Relaxed structures from a DFT study of interstitial H near the interface of nitrided SiO2 on 4H-SiC(11-20)

They can include metastable forms and reference structures, such as a clean host or a free molecule. Learned potentials proposed many of the starting structures, and made any amorphous part.

A periodic cell (C68H5N12O60Si107, net moment 1 μB), relaxed in r2SCAN:
252
Lattice="10.6618 0 0 0 10.0772 0 0.2082 1.0451 27.3764" pbc="T T T"
Si 0.41 8.185 0.046
Si 2.621 0.167 0.596
C 2.72 2.133 0.566
Si 0.944 2.878 0.645
Si 7.999 0.424 0.724
Si 9.965 5.399 0.694
Si 6.202 7.824 0.714
C 6.293 9.699 0.702
Si 6.258 2.866 0.789
Si 4.581 5.293 0.78
N 0.972 9.656 0.833
N 7.844 2.17 0.921
N 0.878 4.642 0.854
N 6.207 4.618 0.901
N 4.627 7.047 0.9
N 10.017 7.139 0.947
C 0.03 2.138 2.146
C 8.933 4.683 2.128
C 3.602 9.667 2.125
C 8.953 9.709 2.15
Si 0.064 0.25 2.179
Si 5.364 0.271 2.2
C 5.341 2.151 2.25
Si 3.577 2.745 2.205
Si 8.906 2.792 2.185
C 3.583 4.636 2.221
Si 1.815 5.255 2.21
Si 7.16 5.295 2.203
C 7.199 7.182 2.163
Si 3.646 7.767 2.194
Si 8.976 7.806 2.207
C 1.95 7.087 2.391
Si 2.708 0.223 3.713
Si 8.058 0.258 3.735
C 2.685 2.122 3.731
Si 0.907 2.755 3.733
Si 9.816 5.288 3.736
Si 6.291 7.807 3.739
C 0.926 9.697 3.741
C 6.275 9.699 3.73
C 8.056 2.16 3.756
Si 6.263 2.775 3.768
C 0.923 4.64 3.758
C 6.279 4.668 3.763
Si 4.486 5.281 3.762
C 4.514 7.183 3.769
C 9.816 7.19 3.768
Si 0.934 7.809 3.761
Si 0.048 0.247 5.288
Si 5.383 0.247 5.276
C 5.372 2.142 5.293
C 10.701 2.138 5.286
Si 3.59 2.758 5.279
Si 8.929 2.769 5.297
C 3.594 4.649 5.293
C 8.929 4.658 5.281
Si 1.815 5.281 5.289
Si 7.155 5.29 5.296
C 1.827 7.18 5.303
C 7.163 7.185 5.285
Si 3.607 7.802 5.292
Si 8.936 7.808 5.299
C 3.603 9.692 5.267
C 8.933 9.696 5.28
C 2.707 2.14 6.825
C 8.037 2.145 6.835
Si 0.93 2.764 6.824
Si 6.26 2.769 6.829
C 0.932 4.653 6.83
C 6.264 4.658 6.832
Si 4.485 5.284 6.83
Si 9.82 5.287 6.824
C 4.492 7.181 6.833
C 9.824 7.182 6.832
Si 0.938 7.805 6.834
Si 6.268 7.807 6.82
C 0.936 9.693 6.832
C 6.266 9.695 6.817
Si 2.712 10.323 6.818
Si 8.043 10.328 6.823
C 5.371 2.145 8.361
C 10.704 2.14 8.366
Si 3.594 2.766 8.369
Si 8.927 2.765 8.374
C 3.597 4.655 8.367
C 8.929 4.654 8.365
Si 1.82 5.285 8.366
Si 7.154 5.289 8.365
C 1.829 7.18 8.364
C 7.16 7.183 8.354
Si 3.604 7.806 8.369
Si 8.936 7.805 8.364
C 3.6 9.696 8.363
C 8.934 9.694 8.363
Si 5.377 10.328 8.354
Si 10.71 10.325 8.376
C 2.703 2.142 9.918
C 8.034 2.143 9.916
Si 0.923 2.761 9.909
Si 6.257 2.77 9.896
C 0.929 4.65 9.903
C 6.264 4.659 9.903
Si 4.489 5.288 9.901
Si 9.814 5.282 9.905
C 4.5 7.185 9.908
C 9.83 7.178 9.896
Si 0.946 7.802 9.899
Si 6.277 7.808 9.89
C 0.938 9.691 9.927
C 6.269 9.696 9.884
Si 2.714 10.323 9.913
Si 8.047 10.326 9.904
C 10.696 2.136 11.447
C 5.373 2.155 11.428
C 3.61 4.664 11.44
Si 1.824 5.274 11.434
Si 7.142 5.293 11.442
C 1.841 7.182 11.421
C 7.169 7.19 11.421
Si 8.956 7.806 11.431
C 8.932 9.698 11.447
Si 5.39 10.33 11.417
Si 3.584 2.772 11.46
Si 8.911 2.753 11.468
C 8.915 4.648 11.451
Si 3.622 7.806 11.453
C 3.603 9.703 11.459
Si 10.709 10.316 11.48
C 8.011 2.133 13.047
C 2.658 2.151 13.043
Si 0.882 2.728 13.016
Si 6.242 2.778 12.985
C 0.923 4.632 12.982
C 6.257 4.668 13.02
Si 4.473 5.297 13.001
Si 9.836 5.29 12.963
C 4.545 7.179 13.018
C 9.88 7.178 12.963
Si 0.988 7.795 12.979
Si 6.311 7.804 12.979
C 6.285 9.699 12.955
Si 2.698 10.344 13.009
Si 8.062 10.305 13.016
C 0.943 9.684 13.082
N 2.006 7.113 14.245
N 10.567 2.011 14.33
N 5.216 2.149 14.262
N 3.483 4.633 14.317
N 7.314 7.145 14.281
Si 1.873 5.377 14.416
Si 8.928 7.824 14.443
N 9.003 9.586 14.354
Si 5.339 10.462 14.374
Si 8.983 2.772 14.543
Si 3.634 2.88 14.473
Si 7.233 5.385 14.469
Si 3.582 7.828 14.483
C 3.642 9.693 14.487
C 8.989 4.675 14.55
Si 10.592 10.336 14.568
H 3.132 10.049 15.392
O 6.344 10.118 15.582
O 0.909 5.16 15.735
H 8.404 2.277 15.811
O 6.454 4.928 15.811
O 9.635 7.116 15.754
Si 9.969 5.505 15.922
O 4.18 7.323 15.908
O 3.132 2.527 16
O 0.442 9.902 16.083
O 4.148 4.684 17.133
Si 5.732 5.048 17.233
Si 6.395 10.017 17.163
Si 3.326 3.324 17.417
O 9.527 5.057 17.415
Si 4.637 7.596 17.431
O 5.139 9.119 17.628
O 7.778 9.34 17.583
Si 0.534 9.976 17.716
O 6.409 1.413 17.773
O 5.838 6.564 17.769
O 0.389 1.447 18.128
O 1.893 3.584 18.09
O 6.399 3.998 18.257
O 1.959 9.44 18.266
O 4.212 2.5 18.508
O 3.423 7.335 18.464
O 10.084 9.144 18.569
Si 5.82 2.562 18.715
Si 0.939 2.664 19.019
Si 9.865 5.023 18.994
Si 8.53 9.283 19.005
O 0.427 6.046 19.314
Si 2.744 8.51 19.341
O 10.314 3.538 19.451
O 7.89 8.024 19.788
O 8.613 5.493 19.92
O 8.269 10.591 19.937
O 3.944 9.313 20.063
O 6.293 2.318 20.224
O 1.809 2.156 20.28
O 1.785 7.91 20.501
Si 0.658 6.789 20.74
Si 8.432 6.873 20.772
Si 7.206 1.199 20.957
O 9.901 7.409 21.232
Si 4.568 9.783 21.472
O 6.158 10.13 21.453
Si 2.368 1.831 21.746
O 3.778 1.063 21.822
O 1.036 5.709 21.895
O 7.464 6.656 22.039
O 8.049 1.966 22.112
O 1.22 0.937 22.47
O 4.289 8.6 22.541
O 2.647 3.165 22.626
O 9.682 4.11 22.631
O 6.994 4.239 22.894
Si 8.311 3.292 23.015
Si 0.179 5.147 23.156
Si 6.835 5.807 23.282
O 5.296 6.312 23.543
Si 4.931 7.886 23.836
O 10.173 6.355 23.967
O 6.377 8.541 24.06
Si 1.023 10.842 24.065
Si 2.318 3.389 24.195
O 1.198 4.535 24.242
O 10.108 10.806 24.36
O 8.528 2.828 24.559
O 1.887 9.578 24.562
O 7.682 5.971 24.666
O 1.659 2.051 24.819
O 8.871 8.256 25
O 7.556 10.533 24.996
O 3.601 3.751 25.09
Si 9.088 6.658 25.105
O 4.007 8.211 25.138
Si 8.869 1.375 25.165
Si 7.428 8.946 25.187
Si 2.87 9.166 25.789
H 10.568 9.588 26.22
Si 4.038 3.999 26.624
O 9.553 6.167 26.578
O 6.935 8.417 26.627
O 3.4 10.509 26.605
O 9.134 1.376 26.757
O 5.592 3.483 26.835
H 0.403 3.614 26.789
O 4.109 5.629 26.844
O 1.939 8.395 26.88
H 5.957 11.086 27.189

A periodic cell (C68H5N12O60Si107, charge -1), relaxed in r2SCAN:
252
Lattice="10.6618 0 0 0 10.0772 0 0.2082 1.0451 27.3764" pbc="T T T"
Si 2.634 0.181 0.594
C 2.718 2.142 0.564
Si 0.94 2.893 0.629
Si 8.02 0.405 0.726
Si 9.904 5.37 0.659
Si 6.213 7.815 0.686
C 6.307 9.693 0.702
Si 6.266 2.863 0.776
Si 4.588 5.296 0.778
Si 0.934 7.841 0.768
N 7.845 2.153 0.923
N 0.857 4.648 0.855
N 6.201 4.608 0.915
N 4.631 7.045 0.909
N 10.012 7.135 0.9
N 1.007 9.61 0.856
C 0.036 2.132 2.135
C 3.617 9.665 2.13
Si 0.072 0.244 2.166
Si 5.375 0.268 2.192
C 5.343 2.151 2.245
Si 3.578 2.753 2.196
Si 8.906 2.786 2.178
C 3.573 4.651 2.222
C 8.93 4.67 2.157
Si 1.805 5.279 2.194
Si 7.165 5.288 2.197
C 1.872 7.159 2.228
C 7.205 7.175 2.153
Si 3.645 7.758 2.2
Si 8.983 7.798 2.171
C 8.961 9.703 2.165
Si 2.717 0.224 3.706
Si 8.067 0.251 3.732
C 2.69 2.124 3.728
Si 0.913 2.758 3.717
Si 9.815 5.286 3.729
Si 6.298 7.802 3.723
C 0.936 9.692 3.743
C 6.284 9.695 3.729
C 8.058 2.153 3.757
Si 6.266 2.772 3.759
C 0.929 4.65 3.753
C 6.277 4.666 3.765
Si 4.488 5.28 3.758
C 4.515 7.181 3.767
C 9.829 7.188 3.754
Si 0.955 7.797 3.752
Si 0.057 0.244 5.279
Si 5.391 0.244 5.267
C 0.046 2.139 5.278
C 5.376 2.139 5.291
Si 3.595 2.756 5.271
Si 8.934 2.767 5.288
C 3.599 4.646 5.293
C 8.934 4.656 5.285
Si 1.822 5.278 5.282
Si 7.159 5.288 5.288
C 1.839 7.176 5.292
C 7.172 7.183 5.277
Si 3.617 7.802 5.286
Si 8.947 7.805 5.282
C 3.611 9.691 5.266
C 8.942 9.693 5.282
C 2.712 2.139 6.822
C 8.043 2.142 6.833
Si 0.935 2.762 6.814
Si 6.265 2.766 6.821
C 0.937 4.651 6.827
C 6.269 4.655 6.831
Si 4.492 5.282 6.823
Si 9.825 5.285 6.818
C 4.501 7.179 6.83
C 9.833 7.18 6.825
Si 0.948 7.802 6.82
Si 6.277 7.804 6.809
C 0.944 9.691 6.829
C 6.274 9.693 6.814
Si 2.719 10.322 6.811
Si 8.052 10.325 6.816
C 7.168 7.181 8.348
Si 5.385 10.325 8.346
C 5.376 2.143 8.357
C 10.71 2.139 8.361
Si 3.6 2.764 8.362
Si 8.932 2.763 8.367
C 3.602 4.653 8.364
C 8.935 4.652 8.362
Si 1.826 5.283 8.358
Si 7.16 5.287 8.359
C 1.836 7.178 8.357
Si 3.612 7.804 8.361
Si 8.944 7.803 8.354
C 3.607 9.694 8.36
C 8.941 9.692 8.361
Si 10.717 10.322 8.369
C 2.708 2.141 9.914
C 8.039 2.141 9.912
Si 0.928 2.759 9.902
Si 6.262 2.768 9.89
C 0.935 4.649 9.899
C 6.269 4.657 9.899
Si 4.495 5.286 9.895
Si 9.82 5.28 9.899
C 4.507 7.184 9.903
C 9.837 7.176 9.89
Si 0.953 7.8 9.89
Si 6.284 7.806 9.882
C 0.944 9.69 9.923
C 6.276 9.694 9.88
Si 2.721 10.322 9.906
Si 8.054 10.324 9.898
C 10.701 2.135 11.442
C 5.378 2.154 11.423
C 8.921 4.646 11.446
C 3.615 4.662 11.435
Si 1.829 5.273 11.429
Si 7.147 5.292 11.436
C 1.847 7.181 11.416
C 7.176 7.188 11.415
Si 3.628 7.805 11.445
Si 8.963 7.805 11.424
C 8.938 9.697 11.442
Si 5.396 10.329 11.411
Si 3.589 2.77 11.456
Si 8.916 2.752 11.462
C 3.608 9.702 11.455
Si 10.716 10.314 11.475
C 8.015 2.132 13.041
C 2.663 2.151 13.041
Si 0.887 2.728 13.011
Si 6.246 2.777 12.98
C 0.928 4.632 12.977
C 6.261 4.667 13.015
Si 4.476 5.296 12.996
Si 9.84 5.289 12.957
C 4.55 7.178 13.009
C 9.886 7.177 12.957
Si 0.994 7.795 12.974
Si 6.317 7.803 12.972
C 6.29 9.698 12.95
Si 2.704 10.343 13.005
Si 8.068 10.304 13.01
C 0.949 9.683 13.078
N 2.013 7.112 14.241
N 10.571 2.012 14.324
N 5.22 2.149 14.257
N 3.486 4.633 14.312
N 7.319 7.143 14.273
N 9.009 9.585 14.347
Si 1.874 5.377 14.415
Si 8.933 7.823 14.436
Si 5.348 10.462 14.373
Si 8.987 2.773 14.537
Si 3.639 2.881 14.473
C 8.993 4.675 14.539
Si 7.237 5.383 14.464
Si 3.592 7.826 14.475
C 3.65 9.693 14.482
Si 10.598 10.336 14.567
H 3.14 10.044 15.389
O 6.358 10.125 15.576
O 0.904 5.161 15.73
O 9.639 7.117 15.745
H 8.408 2.28 15.805
O 6.466 4.92 15.806
Si 9.962 5.504 15.92
O 4.208 7.319 15.887
O 3.14 2.531 16
O 0.445 9.907 16.079
O 4.164 4.685 17.122
Si 5.747 5.046 17.233
Si 6.407 10.027 17.161
Si 3.336 3.33 17.421
O 9.482 5.051 17.394
Si 4.655 7.596 17.415
O 5.151 9.12 17.608
O 7.793 9.365 17.583
Si 0.543 9.989 17.718
O 6.404 1.427 17.759
O 5.857 6.567 17.753
O 0.419 1.466 18.108
O 1.907 3.602 18.088
O 6.408 3.999 18.26
O 1.965 9.433 18.252
O 3.429 7.329 18.424
O 4.218 2.507 18.509
O 10.087 9.177 18.571
Si 5.827 2.563 18.726
Si 0.946 2.683 19.019
Si 9.846 5.043 18.977
Si 8.532 9.296 19.019
O 0.404 6.088 19.219
Si 2.753 8.493 19.323
O 10.314 3.558 19.415
O 7.891 8.023 19.765
O 8.626 5.508 19.94
O 3.952 9.287 20.044
O 8.26 10.598 19.954
O 6.293 2.313 20.229
O 1.805 2.166 20.278
O 1.807 7.874 20.472
Si 0.65 6.776 20.678
Si 8.44 6.902 20.794
Si 7.183 1.184 20.986
O 9.929 7.462 21.165
O 6.13 10.106 21.427
Si 4.549 9.74 21.476
O 0.991 5.612 21.749
O 3.74 1.016 21.812
Si 2.354 1.829 21.752
O 7.469 6.725 22.045
O 7.968 1.923 22.18
O 1.189 0.966 22.476
O 9.867 3.765 22.531
O 4.289 8.548 22.53
O 2.676 3.161 22.617
Si 8.401 3.238 23.048
O 7.215 4.334 22.98
Si 10.807 5.025 23.02
Si 7 5.905 23.406
O 9.816 6.09 23.623
O 5.396 6.325 23.598
Si 4.973 7.883 23.847
O 6.368 8.642 24.043
Si 1.027 10.872 24.079
Si 2.307 3.44 24.172
O 1.225 4.623 24.162
O 10.147 10.74 24.443
O 1.935 9.636 24.545
O 8.607 2.785 24.597
O 1.626 2.117 24.806
O 7.743 6.222 24.782
O 8.949 8.348 24.966
O 3.588 3.776 25.086
Si 9.421 6.756 25.123
O 4.019 8.229 25.133
O 7.564 10.529 25.076
Si 8.902 1.325 25.216
Si 7.474 8.909 25.171
H 0.201 7.101 25.374
Si 2.879 9.188 25.772
Si 4.038 4.008 26.613
O 6.937 8.398 26.615
O 3.415 10.521 26.615
O 9.319 6.04 26.692
O 9.203 1.33 26.805
O 5.587 3.482 26.832
H 0.408 3.617 26.774
O 1.952 8.391 26.83
O 4.106 5.632 26.852
H 5.985 11.082 27.181

A periodic cell (C68H5N12O60Si107, charge -1), relaxed in r2SCAN:
252
Lattice="10.6618 0 0 0 10.0772 0 0.2082 1.0451 27.3764" pbc="T T T"
Si 2.669 0.174 0.597
C 2.746 2.124 0.563
Si 0.972 2.85 0.649
N 10.134 7.071 0.641
Si 8.018 0.41 0.723
Si 9.986 5.317 0.655
Si 1.028 7.826 0.739
Si 6.182 7.815 0.709
C 6.304 9.692 0.704
Si 6.278 2.851 0.777
N 0.909 4.608 0.848
Si 4.595 5.284 0.777
N 1.04 9.59 0.817
N 7.867 2.158 0.885
N 6.218 4.598 0.881
N 4.61 7.035 0.892
Si 0.09 0.225 2.149
C 0.062 2.115 2.132
C 8.954 4.66 2.107
C 7.149 7.133 2.113
C 3.622 9.65 2.122
C 8.986 9.778 2.119
Si 5.373 0.268 2.21
C 5.36 2.149 2.237
Si 3.602 2.744 2.209
Si 8.917 2.756 2.187
C 3.597 4.637 2.22
Si 1.835 5.253 2.209
Si 7.175 5.28 2.184
C 1.872 7.133 2.216
Si 3.657 7.742 2.222
Si 8.663 8.031 2.683
Si 2.727 0.207 3.711
Si 8.062 0.152 3.745
C 2.709 2.108 3.727
Si 0.933 2.739 3.722
C 0.95 4.625 3.746
Si 9.836 5.269 3.716
Si 0.961 7.782 3.747
Si 6.379 7.845 3.741
C 0.941 9.676 3.73
C 6.236 9.727 3.736
C 8.065 2.134 3.753
Si 6.29 2.76 3.764
C 6.295 4.654 3.752
Si 4.511 5.289 3.764
C 9.884 7.137 3.757
C 4.527 7.181 3.774
Si 8.9 7.837 5.216
Si 0.061 0.241 5.284
Si 5.379 0.248 5.271
C 0.059 2.132 5.272
C 5.383 2.14 5.296
Si 3.608 2.751 5.275
Si 8.936 2.752 5.276
C 3.61 4.639 5.289
C 8.944 4.644 5.268
Si 1.832 5.272 5.281
Si 7.165 5.278 5.289
C 7.152 7.15 5.31
C 1.841 7.167 5.287
Si 3.622 7.792 5.285
C 3.606 9.681 5.274
C 8.965 9.718 5.32
C 2.717 2.13 6.822
C 8.046 2.142 6.833
Si 0.941 2.757 6.81
Si 6.271 2.76 6.825
C 0.942 4.645 6.821
C 6.274 4.641 6.832
Si 4.5 5.276 6.822
Si 9.828 5.295 6.803
C 4.499 7.171 6.835
C 9.822 7.182 6.81
Si 0.933 7.793 6.81
Si 6.276 7.793 6.816
C 0.95 9.683 6.829
C 6.277 9.687 6.814
Si 2.719 10.31 6.814
Si 8.062 10.326 6.824
Si 8.947 7.795 8.34
Si 5.388 10.316 8.344
C 5.379 2.132 8.361
C 10.713 2.132 8.357
Si 3.605 2.756 8.359
Si 8.937 2.76 8.36
C 3.606 4.646 8.363
C 8.94 4.648 8.355
Si 1.829 5.278 8.35
Si 7.165 5.282 8.352
C 1.834 7.172 8.353
C 7.17 7.174 8.356
Si 3.609 7.797 8.358
C 3.611 9.686 8.363
C 8.942 9.685 8.37
Si 10.716 10.313 8.361
C 2.711 2.132 9.913
C 8.044 2.134 9.911
Si 0.932 2.751 9.894
Si 6.267 2.76 9.886
C 0.939 4.64 9.894
C 6.274 4.649 9.897
Si 4.5 5.28 9.889
Si 9.824 5.276 9.888
C 4.51 7.176 9.905
C 9.838 7.17 9.89
Si 0.954 7.792 9.882
Si 6.289 7.799 9.881
C 0.948 9.682 9.921
C 6.279 9.687 9.883
Si 2.723 10.313 9.902
Si 8.057 10.315 9.897
C 5.383 2.145 11.424
C 10.705 2.127 11.439
Si 3.594 2.762 11.448
C 8.926 4.639 11.443
C 3.62 4.654 11.434
Si 1.834 5.265 11.419
Si 7.153 5.284 11.428
C 1.85 7.172 11.413
C 7.179 7.18 11.418
Si 3.631 7.797 11.441
Si 8.967 7.797 11.418
C 8.942 9.689 11.445
Si 5.4 10.32 11.406
Si 8.921 2.744 11.454
C 3.612 9.694 11.456
Si 10.719 10.306 11.466
Si 9.847 5.281 12.947
C 2.667 2.141 13.038
C 8.02 2.123 13.04
Si 0.892 2.719 13.002
Si 6.252 2.768 12.974
C 0.933 4.623 12.972
C 6.268 4.658 13.012
Si 4.484 5.287 12.989
C 4.556 7.169 13.015
C 9.891 7.168 12.957
Si 0.998 7.785 12.965
Si 6.322 7.795 12.969
C 6.294 9.69 12.951
Si 2.707 10.333 12.999
Si 8.072 10.295 13.005
C 0.953 9.674 13.075
N 2.015 7.103 14.239
N 10.577 2.002 14.324
N 5.227 2.14 14.258
N 3.496 4.623 14.312
N 7.325 7.136 14.278
Si 1.885 5.367 14.401
Si 8.94 7.813 14.432
N 9.011 9.576 14.351
Si 5.348 10.454 14.362
Si 8.993 2.762 14.53
Si 3.644 2.87 14.46
C 9.001 4.665 14.539
Si 7.245 5.377 14.452
Si 3.592 7.818 14.472
C 3.652 9.684 14.481
Si 10.601 10.326 14.551
H 3.142 10.039 15.386
O 6.349 10.114 15.577
O 0.924 5.149 15.725
O 9.645 7.104 15.749
H 8.418 2.273 15.803
O 6.465 4.923 15.799
Si 9.984 5.493 15.903
O 4.183 7.318 15.907
O 3.149 2.517 15.995
O 0.449 9.897 16.074
O 4.161 4.677 17.132
Si 5.746 5.043 17.217
Si 6.408 10.006 17.154
Si 3.346 3.311 17.407
O 9.553 5.038 17.4
Si 4.649 7.589 17.424
O 5.154 9.11 17.629
O 7.79 9.321 17.57
Si 0.542 9.963 17.701
O 6.435 1.399 17.776
O 5.851 6.557 17.762
O 0.401 1.43 18.133
O 1.916 3.564 18.089
O 6.419 3.993 18.238
O 1.97 9.425 18.245
O 4.237 2.491 18.498
O 3.444 7.33 18.471
O 10.096 9.126 18.557
Si 5.846 2.558 18.703
Si 0.961 2.646 19.018
Si 9.893 5.01 18.975
Si 8.541 9.264 18.991
O 0.451 6.036 19.303
Si 2.756 8.511 19.329
O 10.34 3.529 19.447
O 7.898 8.009 19.778
O 8.634 5.478 19.89
O 8.286 10.576 19.918
O 3.943 9.336 20.046
O 6.33 2.33 20.212
O 1.829 2.138 20.28
O 1.793 7.914 20.489
Si 0.672 6.786 20.726
Si 8.444 6.85 20.751
Si 7.233 1.199 20.939
O 9.909 7.398 21.212
O 6.168 10.145 21.427
Si 4.582 9.781 21.457
O 3.772 1.039 21.848
Si 2.369 1.823 21.757
O 1.053 5.717 21.887
O 7.476 6.597 22.007
O 8.096 1.949 22.088
O 1.202 0.95 22.476
O 4.352 8.566 22.494
O 2.655 3.161 22.626
O 9.711 4.107 22.617
O 7.029 4.191 22.913
Si 8.361 3.26 23.013
Si 0.198 5.154 23.15
Si 6.853 5.768 23.268
O 5.317 6.284 23.518
Si 5.003 7.874 23.799
O 10.17 6.358 23.952
O 6.486 8.47 23.98
Si 1.058 10.828 24.078
Si 2.328 3.395 24.199
O 1.224 4.559 24.233
O 10.171 10.669 24.44
O 8.632 2.76 24.533
O 1.986 9.601 24.526
O 7.694 5.954 24.646
O 1.638 2.07 24.813
O 7.592 10.492 24.93
O 3.615 3.741 25.086
Si 9.101 6.603 25.124
O 8.909 8.214 25.135
O 4.119 8.278 25.096
Si 8.917 1.302 25.168
Si 7.447 8.912 25.179
Si 2.967 9.217 25.762
Si 4.059 3.988 26.626
O 9.53 6.016 26.564
O 6.857 8.428 26.585
O 3.47 10.559 26.581
O 9.151 1.277 26.751
O 5.611 3.469 26.815
H 0.443 3.586 26.783
O 4.122 5.617 26.836
O 2.074 8.381 26.799
H 5.971 11.088 27.192
H 9.762 8.511 27.282
